Relaxed crystal structures

SrTi3N (P4/mmm), relaxed in r2SCAN:
{"group": "P4/mmm", "cell": {"a": 4.615, "c": 4.142}, "sites": [["Sr", "1a", 0, 0, 0], ["Ti", "1c", 0.5, 0.5, 0], ["Ti", "2e", 0, 0.5, 0.5], ["N", "1d", 0.5, 0.5, 0.5]]}

CaTi3N (P4/mmm), relaxed in r2SCAN:
{"group": "P4/mmm", "cell": {"a": 4.433, "c": 4.224}, "sites": [["Ca", "1a", 0, 0, 0], ["Ti", "1c", 0.5, 0.5, 0], ["Ti", "2e", 0, 0.5, 0.5], ["N", "1d", 0.5, 0.5, 0.5]]}

MgHf3 (Pm-3m), relaxed in r2SCAN:
{"group": "Pm-3m", "cell": {"a": 4.423}, "sites": [["Mg", "1a", 0, 0, 0], ["Hf", "3c", 0, 0.5, 0.5]]}

MgTi3 (Pm-3m), relaxed in r2SCAN:
{"group": "Pm-3m", "cell": {"a": 4.178}, "sites": [["Mg", "1a", 0, 0, 0], ["Ti", "3c", 0, 0.5, 0.5]]}

MgHf3N (Pm-3m), relaxed in r2SCANh:
{"group": "Pm-3m", "cell": {"a": 4.451}, "sites": [["Mg", "1a", 0, 0, 0], ["Hf", "3c", 0, 0.5, 0.5], ["N", "1b", 0.5, 0.5, 0.5]]}

Hf3CdN (Pm-3m), relaxed in r2SCAN:
{"group": "Pm-3m", "cell": {"a": 4.434}, "sites": [["Cd", "1a", 0, 0, 0], ["Hf", "3c", 0, 0.5, 0.5], ["N", "1b", 0.5, 0.5, 0.5]]}
